Monoclinic Sr2MgCd3 from first principles

Sr2MgCd3 was derived from Sr2MgIn3 (Cm; itself a constructed crystal) by replacing In by Al, then replacing Al by Cd.

How was it computed?
We optimised the atoms and lattice with plane-wave r2SCAN, keeping the symmetry. For comparison we relaxed it with the hybrid HSE06, PBEsol and the machine-learned potential PET-OMat-S.

Computing times, on virtual CPUs of a shared AMD EPYC server
Method | k-points | One run
r2SCAN | 10×10×7 | 2.4 min on 2 CPUs
PBEsol | 10×10×7 | 2.6 min on 1 CPU
HSE06 | 10×10×7 | 86 s on 16 CPUs
PET-OMat-S | n/a | under 1 s on 1 CPU
One run is the wall time to compute the 6-atom cell from scratch, at fixed geometry with those k-points, plus any analysis of its bands, orbitals and charges, which differs between methods.

HSE06 tends to make a metal's bands too wide and its moments too large, so a GGA is often nearer to measurement. The density of states is a broadened average over interpolated bands, and can be 20% or more from the value at the Fermi level itself.

Where are the atoms?
The crystal is monoclinic, Cm (No. 8), with a = 11.707 Å, b = 5.127 Å, c = 8.183 Å, β = 133.6°. Its sites are Mg 2a (0.6194, 0, 0.797); Sr 2a (0.0083, 0, 0.007), 2a (0.9039, 0, 0.399); Cd 2a (0.6185, 0, 0.421), 2a (0.2908, 0, 0.603), 2a (0.2921, 0, 0.982).

What does the calculation predict?
Property | r2SCAN | HSE06 | PBEsol | PET-OMat-S
Formation energy (eV/atom) | −0.308 | −0.280 | −0.284 | −0.293
Volume per atom (Å³) | 29.62 | 30.41 | 28.48 | 30.43
Bulk modulus (GPa) | 33 | n/a | 34 | 27
Density of states at E_F (states/eV per atom) | 0.63 | 0.56 | 0.69 | n/a
Shear modulus (GPa) | 15 | n/a | 14 | 11
Debye temperature from elasticity (K) | 187 | n/a | 182 | 160
Highest phonon at Γ (cm⁻¹) | n/a | n/a | 208 | 192

It has no band gap in r2SCAN, and the states at the Fermi level are mainly Cd p and Sr d. It has none in HSE06 either.

What is known of its stability?
At 0 K, PBEsol finds no imaginary vibration at the zone centre.